Relaxed crystal structures

Mg15PdSi8O32 (R-3m), relaxed in r2SCAN0:
{"group": "R-3m", "cell": {"a": 11.406, "c": 13.854}, "sites": [["Mg", "9d", 0.5, 0, 0.5], ["Mg", "18f", 0.2501, 0, 0], ["Mg", "18h", 0.0833, 0.9167, 0.666], ["Pd", "3b", 0, 0, 0.5], ["Si", "6c", 0, 0, 0.1249], ["Si", "18h", 0.1641, 0.8359, 0.2085], ["O", "6c", 0, 0, 0.2446], ["O", "18h", 0.0791, 0.9209, 0.9147], ["O", "18h", 0.0918, 0.9082, 0.4145], ["O", "18h", 0.1663, 0.8337, 0.0892], ["O", "36i", 0.0061, 0.2517, 0.2476]]}

BiMg15Si8O32 (R-3m), relaxed in r2SCAN0:
{"group": "R-3m", "cell": {"a": 11.553, "c": 13.903}, "sites": [["Bi", "3a", 0, 0, 0], ["Mg", "9e", 0.5, 0, 0], ["Mg", "18g", 0.2504, 0, 0.5], ["Mg", "18h", 0.0834, 0.9166, 0.1692], ["Si", "6c", 0, 0, 0.3774], ["Si", "18h", 0.1601, 0.8399, 0.7085], ["O", "6c", 0, 0, 0.2576], ["O", "18h", 0.0786, 0.9214, 0.4157], ["O", "18h", 0.0988, 0.9012, 0.9112], ["O", "18h", 0.1658, 0.8342, 0.5892], ["O", "36i", 0.0033, 0.2478, 0.7461]]}

Mg15CrSi8O32 (C2/m), relaxed in r2SCAN0:
{"group": "C2/m", "cell": {"a": 11.327, "b": 11.331, "c": 8.068, "beta": 90.39}, "sites": [["Mg", "2a", 0, 0, 0], ["Mg", "4f", 0.25, 0.25, 0.5], ["Mg", "4h", 0, 0.2507, 0.5], ["Mg", "4i", 0.2499, 0, 0.001], ["Mg", "8j", 0.1244, 0.3756, 0.2504], ["Mg", "8j", 0.1251, 0.125, 0.2508], ["Cr", "2b", 0, 0.5, 0], ["Si", "4i", 0.1247, 0, 0.6255], ["Si", "4i", 0.3734, 0, 0.3811], ["Si", "8j", 0.1252, 0.2488, 0.8736], ["O", "4i", 0.0061, 0, 0.7445], ["O", "4i", 0.2439, 0, 0.7455], ["O", "4i", 0.2558, 0, 0.2573], ["O", "4i", 0.4944, 0, 0.2733], ["O", "8j", 0.0057, 0.2498, 0.7555], ["O", "8j", 0.1245, 0.1189, 0.5065], ["O", "8j", 0.1251, 0.1309, 0.9943], ["O", "8j", 0.1252, 0.3683, 0.9922], ["O", "8j", 0.1278, 0.3794, 0.5035], ["O", "8j", 0.2441, 0.2495, 0.7565]]}

AgMg15Si8O32 (C2/m), relaxed in r2SCAN0:
{"group": "C2/m", "cell": {"a": 11.341, "b": 11.374, "c": 8.093, "beta": 90.54}, "sites": [["Ag", "2a", 0, 0, 0], ["Mg", "2b", 0, 0.5, 0], ["Mg", "4f", 0.25, 0.25, 0.5], ["Mg", "4h", 0, 0.2491, 0.5], ["Mg", "4i", 0.2503, 0, 0.9991], ["Mg", "8j", 0.1241, 0.1243, 0.2515], ["Mg", "8j", 0.1254, 0.3751, 0.2508], ["Si", "4i", 0.1271, 0, 0.6161], ["Si", "4i", 0.3756, 0, 0.3748], ["Si", "8j", 0.1261, 0.2535, 0.8723], ["O", "4i", 0.0043, 0, 0.7169], ["O", "4i", 0.2436, 0, 0.7426], ["O", "4i", 0.2561, 0, 0.2546], ["O", "4i", 0.4939, 0, 0.2559], ["O", "8j", 0.006, 0.2502, 0.756], ["O", "8j", 0.1242, 0.3814, 0.5066], ["O", "8j", 0.1248, 0.3703, 0.9938], ["O", "8j", 0.129, 0.1213, 0.5031], ["O", "8j", 0.1305, 0.1362, 0.9938], ["O", "8j", 0.2443, 0.2513, 0.7553]]}

CuMg15Si8O32 (C2/m), relaxed in r2SCAN0:
{"group": "C2/m", "cell": {"a": 11.331, "b": 11.38, "c": 7.982, "beta": 90.08}, "sites": [["Cu", "2a", 0, 0, 0], ["Mg", "2b", 0, 0.5, 0], ["Mg", "4f", 0.25, 0.25, 0.5], ["Mg", "4h", 0, 0.2505, 0.5], ["Mg", "4i", 0.2486, 0, 1], ["Mg", "8j", 0.1244, 0.1252, 0.2482], ["Mg", "8j", 0.1249, 0.375, 0.2494], ["Si", "4i", 0.1257, 0, 0.6263], ["Si", "4i", 0.3746, 0, 0.3752], ["Si", "8j", 0.1256, 0.2517, 0.8742], ["O", "4i", 0.007, 0, 0.7507], ["O", "4i", 0.2447, 0, 0.7447], ["O", "4i", 0.2549, 0, 0.2563], ["O", "4i", 0.4939, 0, 0.2565], ["O", "8j", 0.0059, 0.2504, 0.7555], ["O", "8j", 0.1238, 0.1182, 0.5066], ["O", "8j", 0.125, 0.3703, 0.9933], ["O", "8j", 0.1254, 0.381, 0.5058], ["O", "8j", 0.1278, 0.1342, 0.994], ["O", "8j", 0.2445, 0.2506, 0.7543]]}

Mg15TiSi8O32 (R-3m), relaxed in r2SCAN0:
{"group": "R-3m", "cell": {"a": 11.387, "c": 13.867}, "sites": [["Mg", "9d", 0.5, 0, 0.5], ["Mg", "18f", 0.2501, 0, 0], ["Mg", "18h", 0.0832, 0.9168, 0.6666], ["Ti", "3b", 0, 0, 0.5], ["Si", "6c", 0, 0, 0.1246], ["Si", "18h", 0.1648, 0.8352, 0.2082], ["O", "6c", 0, 0, 0.2441], ["O", "18h", 0.0792, 0.9208, 0.9148], ["O", "18h", 0.0903, 0.9097, 0.4173], ["O", "18h", 0.1663, 0.8337, 0.089], ["O", "36i", 0.0067, 0.2523, 0.2478]]}

Mg15MnSi8O32 (R-3m), relaxed in r2SCAN0:
{"group": "R-3m", "cell": {"a": 11.375, "c": 13.878}, "sites": [["Mg", "9d", 0.5, 0, 0.5], ["Mg", "18f", 0.25, 0, 0], ["Mg", "18h", 0.0835, 0.9165, 0.6669], ["Mn", "3b", 0, 0, 0.5], ["Si", "6c", 0, 0, 0.1248], ["Si", "18h", 0.1653, 0.8347, 0.2086], ["O", "6c", 0, 0, 0.2442], ["O", "18h", 0.0792, 0.9208, 0.9148], ["O", "18h", 0.0898, 0.9102, 0.416], ["O", "18h", 0.1665, 0.8335, 0.0894], ["O", "36i", 0.0067, 0.2527, 0.2477]]}
